Relaxed surfaces of AgBO2 (Cc)

Miller indices refer to the conventional cell with roughly a = 4.3 Å, b = 12.3 Å, c = 4.4 Å, beta = 100.9°. A slab's termination, or an adsorbate's site, needn't be the most stable one. Unless it was free, the lattice is the bulk crystal's, which may come from another functional.

A (010) slab (6 Ag, 6 B and 12 O atoms), relaxed in r2SCAN:
24
Lattice="4.2629 0 0 -0.7293 4.352 0 0 0 32.6317" pbc="T T F"
Ag 1.545 3.59 8.4
O 2.49 1.449 8.697
B 3.366 1.787 9.635
O -0.53 3.16 9.758
O 3.97 0.973 10.575
B 3.268 3.967 10.783
O 2.855 3.438 11.954
Ag -0.12 2.244 13.128
Ag 2.366 0.075 13.352
O 1.046 1.219 14.544
B 1.469 1.743 15.711
O 1.505 3.126 15.865
O 1.869 0.95 16.766
B 1.104 3.919 16.921
O 0.682 3.395 18.087
Ag 2.001 2.251 19.279
Ag 0.245 0.068 19.504
O 3.22 1.262 20.678
B 3.632 1.791 21.849
O 3.605 3.149 22.057
O -0.165 0.984 22.874
B 3.002 3.962 22.996
O 2.125 3.625 23.935
Ag 1.909 1.414 24.232
